Relaxed surfaces of S5Y14N9 (R-3m)

Miller indices refer to the conventional cell with roughly a = 3.6 Å, c = 127.7 Å. A slab's termination, or an adsorbate's site, needn't be the most stable one. Unless it was free, the lattice is the bulk crystal's, which may come from another functional.

A (1 0 -1 28) slab (36 N, 20 S and 56 Y atoms), relaxed in r2SCAN:
112
Lattice="3.5737 0 0 0 51.4532 0 0 0 23.4728" pbc="T T F"
S 1.787 3.385 7.579
S 1.787 14.341 7.619
S 1.787 25.315 7.595
S 1.787 36.293 7.569
S 1.787 47.267 7.555
Y 0 5.583 7.847
Y 0 16.552 7.846
Y 0 27.527 7.822
Y 0 38.506 7.797
Y 0 49.459 7.797
N 1.787 51.033 7.936
N 1.787 7.107 8.049
N 1.787 18.077 8.028
N 1.787 29.052 8.002
N 1.787 40.031 7.979
Y 0 1.296 8.053
Y 0 12.213 8.136
N 1.787 21.614 8.136
Y 0 23.184 8.113
Y 0 30.891 8.136
N 1.787 32.591 8.108
Y 0 34.161 8.085
Y 0 41.871 8.115
N 1.787 43.569 8.088
Y 0 45.14 8.068
Y 0 8.948 8.18
N 1.787 10.639 8.156
Y 0 19.915 8.164
N 0 1.402 10.398
S 0 5.134 10.423
Y 1.787 7.249 10.423
S 0 16.121 10.424
Y 1.787 18.234 10.41
N 0 23.414 10.433
S 0 27.099 10.4
Y 1.787 29.211 10.383
N 0 34.39 10.405
S 0 38.077 10.374
Y 1.787 40.189 10.36
N 0 41.825 10.446
N 0 45.374 10.388
S 0 49.068 10.372
Y 1.787 51.191 10.35
Y 1.787 3.038 10.54
N 0 8.886 10.51
N 0 12.435 10.456
N 0 19.869 10.495
Y 1.787 21.619 10.549
Y 1.787 25.003 10.534
N 0 30.846 10.468
Y 1.787 32.596 10.521
Y 1.787 35.981 10.506
Y 1.787 43.577 10.501
Y 1.787 46.967 10.487
Y 1.787 10.643 10.57
Y 1.787 14.025 10.557
Y 0 1.503 12.932
Y 0 30.99 12.939
Y 0 34.375 12.924
Y 0 41.968 12.916
Y 0 45.35 12.903
Y 0 9.026 12.986
Y 0 12.417 12.972
N 1.787 14.169 13.027
Y 0 20.012 12.967
Y 0 23.397 12.952
N 1.787 25.147 13.004
N 1.787 32.58 13.04
N 1.787 36.125 12.977
S 1.787 39.872 13.049
N 1.787 43.558 13.017
N 1.787 47.107 12.963
Y 0 48.744 13.05
S 1.787 50.859 13.05
N 1.787 3.139 13.075
Y 0 4.802 13.122
S 1.787 6.925 13.101
N 1.787 10.62 13.084
Y 0 15.804 13.113
S 1.787 17.917 13.099
N 1.787 21.603 13.068
Y 0 26.782 13.089
S 1.787 28.894 13.073
Y 0 37.759 13.063
Y 1.787 25.102 15.336
N 0 34.379 15.337
Y 1.787 36.078 15.309
Y 1.787 43.781 15.337
N 0 45.355 15.317
Y 1.787 47.045 15.293
Y 1.787 3.244 15.42
Y 1.787 10.853 15.405
N 0 12.424 15.385
Y 1.787 14.122 15.358
Y 1.787 21.832 15.387
N 0 23.403 15.365
Y 1.787 32.809 15.36
N 0 37.916 15.445
N 0 48.887 15.424
N 0 4.96 15.537
N 0 15.962 15.494
N 0 26.941 15.471
Y 1.787 39.441 15.626
Y 1.787 50.41 15.625
Y 1.787 6.535 15.676
Y 1.787 17.488 15.676
Y 1.787 28.466 15.651
S 0 1.155 15.894
S 0 8.726 15.918
S 0 19.7 15.904
S 0 30.679 15.877
S 0 41.652 15.854
